Relaxed structures from a DFT study of the reaction SiH2Cl* → SiHCl* + H* (decomposition of an adsorbed fragment; the group's H moves to a surface Si atom that is two bonds from its site, and its Si atom bonds to a surface Si atom that is two bonds from its site) at the two atoms of one dimer (Si-SiH2Cl and Si-Cl) on otherwise clean Si(001)-2×1, strained by −3.0% in its plane

They can include metastable forms and reference structures, such as a clean host or a free molecule. Learned potentials proposed many of the starting structures, and made any amorphous part.

A slab (Cl2H34Si113), relaxed in r2SCAN+rVV10 with the first 64 atoms held:
149
Lattice="14.9135 0 0 0 14.9135 0 0 0 25" pbc="T T F"
H 1.864 0.753 6
H 5.593 0.753 6
H 9.321 0.753 6
H 13.049 0.753 6
H 1.864 2.975 6
H 5.593 2.975 6
H 9.321 2.975 6
H 13.049 2.975 6
H 1.864 4.482 6
H 5.593 4.482 6
H 9.321 4.482 6
H 13.049 4.482 6
H 1.864 6.704 6
H 5.593 6.704 6
H 9.321 6.704 6
H 13.049 6.704 6
H 1.864 8.21 6
H 5.593 8.21 6
H 9.321 8.21 6
H 13.049 8.21 6
H 1.864 10.432 6
H 5.593 10.432 6
H 9.321 10.432 6
H 13.049 10.432 6
H 1.864 11.938 6
H 5.593 11.938 6
H 9.321 11.938 6
H 13.049 11.938 6
H 1.864 14.16 6
H 5.593 14.16 6
H 9.321 14.16 6
H 13.049 14.16 6
Si 1.864 1.864 6.993
Si 5.593 1.864 6.993
Si 9.321 1.864 6.993
Si 13.049 1.864 6.993
Si 1.864 5.593 6.993
Si 5.593 5.593 6.993
Si 9.321 5.593 6.993
Si 13.049 5.593 6.993
Si 1.864 9.321 6.993
Si 5.593 9.321 6.993
Si 9.321 9.321 6.993
Si 13.049 9.321 6.993
Si 1.864 13.049 6.993
Si 5.593 13.049 6.993
Si 9.321 13.049 6.993
Si 13.049 13.049 6.993
Si 0 1.864 8.38
Si 3.728 1.864 8.38
Si 7.457 1.864 8.38
Si 11.185 1.864 8.38
Si 0 5.593 8.38
Si 3.728 5.593 8.38
Si 7.457 5.593 8.38
Si 11.185 5.593 8.38
Si 0 9.321 8.38
Si 3.728 9.321 8.38
Si 7.457 9.321 8.38
Si 11.185 9.321 8.38
Si 0 13.049 8.38
Si 3.728 13.049 8.38
Si 7.457 13.049 8.38
Si 11.185 13.049 8.38
Si 11.239 7.444 9.744
Si 7.415 -0.001 9.791
Si 3.773 3.732 9.768
Si 7.42 3.729 9.77
Si 11.199 3.728 9.796
Si 14.881 3.73 9.76
Si 3.752 7.451 9.76
Si 7.409 7.454 9.765
Si 14.872 7.456 9.762
Si 3.778 11.19 9.752
Si 7.447 11.195 9.77
Si 11.265 11.199 9.755
Si 14.907 11.186 9.76
Si 3.762 14.911 9.775
Si 11.171 14.907 9.792
Si 14.847 14.911 9.765
Si 9.338 7.419 11.019
Si 9.374 11.233 11.048
Si 1.841 0.004 11.052
Si 1.87 3.733 11.062
Si 9.285 3.75 11.124
Si 1.854 7.462 11.067
Si 1.891 11.184 11.066
Si 5.599 3.744 11.246
Si 13.062 3.737 11.234
Si 5.568 7.443 11.23
Si 13.048 7.45 11.226
Si 5.6 11.189 11.21
Si 13.096 11.179 11.23
Si 9.282 14.891 11.16
Si 13.012 14.902 11.239
Si 5.584 14.903 11.273
Si 9.438 9.317 12.274
Si 1.85 1.865 12.418
Si 1.854 5.595 12.428
Si 1.894 9.323 12.437
Si 1.851 13.058 12.413
Si 9.288 1.869 12.5
Si 9.273 5.629 12.478
Si 13.073 1.867 12.646
Si 5.577 9.324 12.612
Si 13.088 9.313 12.646
Si 9.281 13.026 12.56
Si 5.549 1.879 12.673
Si 5.59 5.602 12.695
Si 13.053 5.596 12.666
Si 5.573 13.014 12.692
Si 13.056 13.031 12.668
Si 7.64 9.317 13.663
Si 11.136 1.95 13.941
Si 11.084 5.577 13.936
Si 11.117 9.369 13.878
Si 0.085 1.747 13.975
Si 3.61 2.002 13.98
Si 7.456 1.958 14.027
Si 3.628 5.483 13.971
Si 7.518 5.628 14.042
Si 0.081 5.723 13.981
Si 0.103 9.195 13.97
Si 3.673 9.453 13.989
Si 3.614 12.937 13.97
Si 11.15 12.864 14.03
Si 0.084 13.173 13.967
Si 7.468 12.853 14.081
Si 2.725 0.01 14.716
Si 0.979 3.737 14.718
Si 2.754 7.475 14.723
Si 0.979 11.186 14.703
Si 10.41 14.87 14.801
Si 8.136 14.883 14.941
Si 10.518 7.499 15.106
Si 8.132 7.616 15.169
Si 8.196 10.929 15.245
Si 8.069 3.776 15.336
Si 10.475 3.753 15.253
Si 10.614 11.062 15.398
Si 0.522 0 15.513
Si 3.179 3.746 15.519
Si 0.548 7.465 15.521
Si 3.171 11.2 15.505
H 11.116 3.755 16.597
Si 7.54 9.231 16.826
Cl 11.319 7.519 17.029
Cl 5.518 9.125 17.267
H 8.239 9.219 18.139

A slab (Cl2H34Si113), relaxed in r2SCAN+rVV10 with the first 64 atoms held:
149
Lattice="14.9135 0 0 0 14.9135 0 0 0 25" pbc="T T F"
H 1.864 0.753 6
H 5.593 0.753 6
H 9.321 0.753 6
H 13.049 0.753 6
H 1.864 2.975 6
H 5.593 2.975 6
H 9.321 2.975 6
H 13.049 2.975 6
H 1.864 4.482 6
H 5.593 4.482 6
H 9.321 4.482 6
H 13.049 4.482 6
H 1.864 6.704 6
H 5.593 6.704 6
H 9.321 6.704 6
H 13.049 6.704 6
H 1.864 8.21 6
H 5.593 8.21 6
H 9.321 8.21 6
H 13.049 8.21 6
H 1.864 10.432 6
H 5.593 10.432 6
H 9.321 10.432 6
H 13.049 10.432 6
H 1.864 11.938 6
H 5.593 11.938 6
H 9.321 11.938 6
H 13.049 11.938 6
H 1.864 14.16 6
H 5.593 14.16 6
H 9.321 14.16 6
H 13.049 14.16 6
Si 1.864 1.864 6.993
Si 5.593 1.864 6.993
Si 9.321 1.864 6.993
Si 13.049 1.864 6.993
Si 1.864 5.593 6.993
Si 5.593 5.593 6.993
Si 9.321 5.593 6.993
Si 13.049 5.593 6.993
Si 1.864 9.321 6.993
Si 5.593 9.321 6.993
Si 9.321 9.321 6.993
Si 13.049 9.321 6.993
Si 1.864 13.049 6.993
Si 5.593 13.049 6.993
Si 9.321 13.049 6.993
Si 13.049 13.049 6.993
Si 0 1.864 8.38
Si 3.728 1.864 8.38
Si 7.457 1.864 8.38
Si 11.185 1.864 8.38
Si 0 5.593 8.38
Si 3.728 5.593 8.38
Si 7.457 5.593 8.38
Si 11.185 5.593 8.38
Si 0 9.321 8.38
Si 3.728 9.321 8.38
Si 7.457 9.321 8.38
Si 11.185 9.321 8.38
Si 0 13.049 8.38
Si 3.728 13.049 8.38
Si 7.457 13.049 8.38
Si 11.185 13.049 8.38
Si 11.232 7.443 9.749
Si 14.851 0 9.764
Si 3.779 3.731 9.771
Si 7.427 3.732 9.77
Si 11.213 3.735 9.789
Si 14.876 3.727 9.77
Si 3.755 7.45 9.76
Si 7.412 7.453 9.767
Si 14.878 7.455 9.757
Si 3.773 11.192 9.758
Si 7.428 11.188 9.758
Si 11.251 11.199 9.759
Si 14.89 11.19 9.766
Si 3.756 14.91 9.776
Si 7.416 14.911 9.785
Si 11.188 14.906 9.786
Si 9.333 7.409 11.038
Si 9.342 11.223 11.033
Si 1.84 0.005 11.06
Si 1.873 3.73 11.062
Si 9.304 3.755 11.108
Si 1.857 7.461 11.065
Si 1.881 11.187 11.065
Si 9.294 14.89 11.134
Si 13.025 0 11.243
Si 5.572 7.439 11.232
Si 13.053 7.45 11.216
Si 5.6 11.197 11.221
Si 13.074 11.206 11.245
Si 5.611 3.736 11.25
Si 13.056 3.721 11.255
Si 5.584 14.9 11.26
Si 9.427 9.317 12.279
Si 1.858 1.868 12.428
Si 9.348 1.879 12.446
Si 1.857 5.595 12.424
Si 1.895 9.324 12.432
Si 1.843 13.056 12.421
Si 9.278 5.616 12.499
Si 9.295 13.003 12.516
Si 5.57 9.322 12.612
Si 13.112 9.317 12.625
Si 5.572 1.862 12.669
Si 13.037 1.854 12.687
Si 5.587 5.597 12.7
Si 13.063 5.601 12.661
Si 5.586 13.032 12.7
Si 13.02 13.062 12.693
Si 7.629 9.306 13.672
Si 7.533 1.886 13.949
Si 11.103 5.587 13.943
Si 11.146 9.335 13.853
Si 0.081 1.747 13.978
Si 11.084 1.798 13.994
Si 3.631 1.998 13.983
Si 3.626 5.482 13.973
Si 0.088 5.723 13.98
Si 0.112 9.199 13.968
Si 3.668 9.454 13.988
Si 3.617 12.939 13.967
Si 11.071 13.113 14.022
Si 0.067 13.184 13.976
Si 7.507 5.635 14.07
Si 7.495 12.92 14.096
Si 2.733 0.012 14.72
Si 0.979 3.733 14.72
Si 2.752 7.475 14.723
Si 0.972 11.199 14.702
Si 8.512 14.877 14.795
Si 10.528 7.502 15.124
Si 10.539 11.149 15.144
Si 8.182 3.724 15.212
Si 10.571 3.714 15.218
Si 8.142 7.621 15.191
Si 8.159 10.95 15.23
Si 0.534 0.006 15.517
Si 10.715 0.009 15.495
Si 3.182 3.743 15.518
Si 0.547 7.467 15.522
Si 3.166 11.204 15.502
H 11.138 3.739 16.596
Si 7.563 9.256 16.837
Cl 11.334 7.559 17.043
Cl 5.546 9.158 17.289
H 8.273 9.261 18.144

A slab (Cl2H34Si113), relaxed in r2SCAN+rVV10 with the first 64 atoms held:
149
Lattice="14.9135 0 0 0 14.9135 0 0 0 25" pbc="T T F"
H 1.864 0.753 6
H 5.593 0.753 6
H 9.321 0.753 6
H 13.049 0.753 6
H 1.864 2.975 6
H 5.593 2.975 6
H 9.321 2.975 6
H 13.049 2.975 6
H 1.864 4.482 6
H 5.593 4.482 6
H 9.321 4.482 6
H 13.049 4.482 6
H 1.864 6.704 6
H 5.593 6.704 6
H 9.321 6.704 6
H 13.049 6.704 6
H 1.864 8.21 6
H 5.593 8.21 6
H 9.321 8.21 6
H 13.049 8.21 6
H 1.864 10.432 6
H 5.593 10.432 6
H 9.321 10.432 6
H 13.049 10.432 6
H 1.864 11.938 6
H 5.593 11.938 6
H 9.321 11.938 6
H 13.049 11.938 6
H 1.864 14.16 6
H 5.593 14.16 6
H 9.321 14.16 6
H 13.049 14.16 6
Si 1.864 1.864 6.993
Si 5.593 1.864 6.993
Si 9.321 1.864 6.993
Si 13.049 1.864 6.993
Si 1.864 5.593 6.993
Si 5.593 5.593 6.993
Si 9.321 5.593 6.993
Si 13.049 5.593 6.993
Si 1.864 9.321 6.993
Si 5.593 9.321 6.993
Si 9.321 9.321 6.993
Si 13.049 9.321 6.993
Si 1.864 13.049 6.993
Si 5.593 13.049 6.993
Si 9.321 13.049 6.993
Si 13.049 13.049 6.993
Si 0 1.864 8.38
Si 3.728 1.864 8.38
Si 7.457 1.864 8.38
Si 11.185 1.864 8.38
Si 0 5.593 8.38
Si 3.728 5.593 8.38
Si 7.457 5.593 8.38
Si 11.185 5.593 8.38
Si 0 9.321 8.38
Si 3.728 9.321 8.38
Si 7.457 9.321 8.38
Si 11.185 9.321 8.38
Si 0 13.049 8.38
Si 3.728 13.049 8.38
Si 7.457 13.049 8.38
Si 11.185 13.049 8.38
Si 11.236 7.442 9.748
Si 7.4 -0.001 9.789
Si 11.162 0 9.799
Si 3.78 3.729 9.77
Si 7.421 3.731 9.763
Si 11.217 3.733 9.783
Si 14.884 3.728 9.76
Si 3.745 7.453 9.754
Si 7.411 7.454 9.766
Si 14.869 7.457 9.762
Si 3.791 11.192 9.763
Si 7.451 11.193 9.77
Si 11.27 11.198 9.757
Si 14.907 11.187 9.766
Si 3.75 14.907 9.772
Si 14.842 14.909 9.764
Si 9.335 7.453 11.03
Si 9.376 11.249 11.044
Si 1.834 -0.001 11.055
Si 1.873 3.731 11.06
Si 9.303 3.767 11.091
Si 1.852 7.466 11.066
Si 1.897 11.186 11.068
Si 5.612 3.724 11.249
Si 13.067 3.724 11.237
Si 5.562 7.458 11.216
Si 13.046 7.46 11.23
Si 5.617 11.202 11.232
Si 13.095 11.182 11.241
Si 9.261 14.894 11.164
Si 13.009 14.885 11.237
Si 5.565 14.875 11.265
Si 9.459 9.342 12.294
Si 1.853 1.864 12.416
Si 1.856 5.595 12.419
Si 1.897 9.325 12.439
Si 1.852 13.056 12.424
Si 9.291 1.922 12.473
Si 9.298 5.632 12.464
Si 13.078 1.843 12.643
Si 5.588 9.324 12.619
Si 9.279 13.021 12.557
Si 5.554 1.845 12.661
Si 5.559 5.607 12.659
Si 13.077 5.593 12.652
Si 13.076 9.316 12.661
Si 5.619 13.02 12.736
Si 13.023 13.032 12.689
Si 7.653 9.324 13.67
Si 11.131 1.834 13.932
Si 11.115 5.584 13.924
Si 11.119 9.418 13.922
Si 0.089 1.736 13.979
Si 7.463 1.668 14.01
Si 3.616 1.982 13.974
Si 3.622 5.483 13.968
Si 0.093 5.72 13.982
Si 7.478 5.707 14.004
Si 0.103 9.195 13.967
Si 3.679 9.453 13.99
Si 3.629 12.935 13.974
Si 0.071 13.167 13.968
Si 11.112 12.822 14.055
Si 7.537 12.962 14.136
Si 0.986 3.728 14.712
Si 2.755 7.48 14.723
Si 0.977 11.186 14.706
Si 10.193 14.794 14.742
Si 2.721 14.91 14.723
Si 8.222 3.672 14.774
Si 10.555 7.502 15.106
Si 10.557 3.702 15.191
Si 8.173 7.636 15.19
Si 8.233 10.956 15.227
Si 3.19 3.734 15.509
Si 0.55 7.465 15.522
Si 10.661 11.063 15.543
Si 3.17 11.199 15.504
Si 7.991 14.839 15.502
Si 0.518 14.904 15.517
H 10.937 3.727 16.628
Si 7.548 9.28 16.822
Cl 11.346 7.465 17.032
Cl 5.522 9.12 17.24
H 8.229 9.234 18.143

A slab (Cl2H34Si113), relaxed in r2SCAN+rVV10 with the first 64 atoms held:
149
Lattice="14.9135 0 0 0 14.9135 0 0 0 25" pbc="T T F"
H 1.864 0.753 6
H 5.593 0.753 6
H 9.321 0.753 6
H 13.049 0.753 6
H 1.864 2.975 6
H 5.593 2.975 6
H 9.321 2.975 6
H 13.049 2.975 6
H 1.864 4.482 6
H 5.593 4.482 6
H 9.321 4.482 6
H 13.049 4.482 6
H 1.864 6.704 6
H 5.593 6.704 6
H 9.321 6.704 6
H 13.049 6.704 6
H 1.864 8.21 6
H 5.593 8.21 6
H 9.321 8.21 6
H 13.049 8.21 6
H 1.864 10.432 6
H 5.593 10.432 6
H 9.321 10.432 6
H 13.049 10.432 6
H 1.864 11.938 6
H 5.593 11.938 6
H 9.321 11.938 6
H 13.049 11.938 6
H 1.864 14.16 6
H 5.593 14.16 6
H 9.321 14.16 6
H 13.049 14.16 6
Si 1.864 1.864 6.993
Si 5.593 1.864 6.993
Si 9.321 1.864 6.993
Si 13.049 1.864 6.993
Si 1.864 5.593 6.993
Si 5.593 5.593 6.993
Si 9.321 5.593 6.993
Si 13.049 5.593 6.993
Si 1.864 9.321 6.993
Si 5.593 9.321 6.993
Si 9.321 9.321 6.993
Si 13.049 9.321 6.993
Si 1.864 13.049 6.993
Si 5.593 13.049 6.993
Si 9.321 13.049 6.993
Si 13.049 13.049 6.993
Si 0 1.864 8.381
Si 3.728 1.864 8.381
Si 7.457 1.864 8.381
Si 11.185 1.864 8.381
Si 0 5.593 8.381
Si 3.728 5.593 8.381
Si 7.457 5.593 8.381
Si 11.185 5.593 8.381
Si 0 9.321 8.381
Si 3.728 9.321 8.381
Si 7.457 9.321 8.381
Si 11.185 9.321 8.381
Si 0 13.049 8.381
Si 3.728 13.049 8.381
Si 7.457 13.049 8.381
Si 11.185 13.049 8.381
Si 11.232 7.443 9.748
Si 14.845 0.002 9.768
Si 3.787 3.73 9.776
Si 7.438 3.729 9.776
Si 11.221 3.735 9.79
Si 14.883 3.729 9.769
Si 3.747 7.451 9.76
Si 7.404 7.455 9.764
Si 14.867 7.453 9.765
Si 3.783 11.193 9.761
Si 7.431 11.188 9.758
Si 11.263 11.197 9.752
Si 14.905 11.189 9.761
Si 3.754 14.911 9.776
Si 7.397 14.911 9.783
Si 11.176 14.907 9.783
Si 9.327 7.418 11.024
Si 9.356 11.22 11.019
Si 1.836 0.009 11.058
Si 1.878 3.735 11.064
Si 9.319 3.746 11.118
Si 1.851 7.463 11.067
Si 1.889 11.192 11.068
Si 9.277 14.882 11.122
Si 13.008 0.007 11.242
Si 5.564 7.444 11.229
Si 13.041 7.44 11.234
Si 5.607 11.206 11.23
Si 13.089 11.194 11.23
Si 5.623 3.728 11.259
Si 13.065 3.73 11.256
Si 5.572 14.902 11.273
Si 9.429 9.32 12.273
Si 1.856 1.87 12.425
Si 1.854 5.598 12.43
Si 1.895 9.328 12.432
Si 1.845 13.062 12.423
Si 9.306 1.857 12.46
Si 9.301 5.629 12.488
Si 9.239 12.997 12.49
Si 5.571 9.324 12.611
Si 13.111 9.319 12.63
Si 5.587 1.864 12.694
Si 13.035 1.863 12.688
Si 5.583 5.598 12.691
Si 13.038 5.591 12.692
Si 5.599 13.036 12.721
Si 13.043 13.054 12.663
Si 7.632 9.318 13.666
Si 11.138 9.331 13.853
Si 11.078 12.998 13.949
Si 7.53 1.74 14.017
Si 0.081 1.752 13.979
Si 3.627 1.99 13.982
Si 11.088 1.979 14.011
Si 3.628 5.478 13.979
Si 11.074 5.516 13.993
Si 0.082 5.721 13.986
Si 0.112 9.196 13.97
Si 3.667 9.451 13.988
Si 3.618 12.941 13.972
Si 0.07 13.183 13.975
Si 7.505 5.673 14.058
Si 7.521 13.042 14.108
Si 2.722 0.007 14.725
Si 0.983 3.736 14.725
Si 2.754 7.471 14.726
Si 0.972 11.196 14.7
Si 10.136 0.022 14.765
Si 8.476 3.701 14.791
Si 10.554 7.483 15.118
Si 8.17 7.643 15.189
Si 8.085 10.994 15.209
Si 10.48 11.116 15.192
Si 0.518 0.008 15.52
Si 3.186 3.735 15.521
Si 10.683 3.747 15.519
Si 0.549 7.465 15.524
Si 3.164 11.202 15.501
Si 7.945 14.887 15.537
H 11.088 11.097 16.552
Si 7.55 9.276 16.822
Cl 11.347 7.588 17.041
Cl 5.536 9.118 17.271
H 8.254 9.293 18.132
